W4AlSe8 (F-43m)

The starting structure is a guess, made by putting other elements into a structure that a learned potential had relaxed, and scaling its cell.

Structure relaxed by r2SCAN in our DFT code. Also run on that structure: r2SCAN+D3(BJ)+SOC (our DFT code). Relaxed separately: PBEsol (our DFT code) and the machine-learned potential PET-MAD-S 1.6.

Computing times, on virtual CPUs of a shared Intel Xeon server
Method | k-points | One run
r2SCAN (our DFT code) | 5×5×5 | 84 s on 1 CPU
r2SCAN (VASP) | 5×5×5 | not given
PBEsol (our DFT code) | 5×5×5 | 39 s on 1 CPU
MGGAC (VASP) | 5×5×5 | not given
r2SCAN+D3(BJ)+SOC (our DFT code) | 5×5×5 | 2 min on 2 CPUs
HSE06 (our DFT code) | 5×5×5 | 1.7 min on 8 CPUs
HSE03 (our DFT code) | 5×5×5 | 80 s on 8 CPUs
PET-MAD-S 1.6 | n/a | under 1 s on 1 CPU
One run is the wall time to compute the 13-atom cell from scratch, at fixed geometry with those k-points, plus any analysis of its bands, orbitals and charges, which differs between methods.

The density of states is a broadened average over interpolated bands, and can be 20% or more from the value at the Fermi level itself.

data_W4AlSe8
_symmetry_space_group_name_H-M 'F-43m'
_symmetry_Int_Tables_number 216
_cell_length_a 10.225
_cell_length_b 10.225
_cell_length_c 10.225
_cell_angle_alpha 90
_cell_angle_beta 90
_cell_angle_gamma 90
loop_
_atom_site_label
_atom_site_fract_x
_atom_site_fract_y
_atom_site_fract_z
Al1 0 0 0
Se1 0.1357 0.1357 0.1357
Se2 0.1366 0.1366 0.6366
W1 0.099 0.099 0.401

At 0 K, PBEsol finds it unstable against strain.

Formation energy (eV/atom): r2SCAN gives −0.561, PBEsol gives −0.498, PET-MAD-S 1.6 gives −0.584
Volume per atom (Å³): r2SCAN gives 20.56, PBEsol gives 19.93, PET-MAD-S 1.6 gives 20.58
Density of states within 0.4 eV of E_F (states/eV per atom): r2SCAN gives 0.56, PBEsol gives 0.56, r2SCAN+D3(BJ)+SOC gives 0.36
Highest phonon at Γ (cm⁻¹): PBEsol gives 359, PET-MAD-S 1.6 gives 344

It has no band gap in r2SCAN, and the states at the Fermi level are mainly W d. It has none in HSE06 or HSE03 either.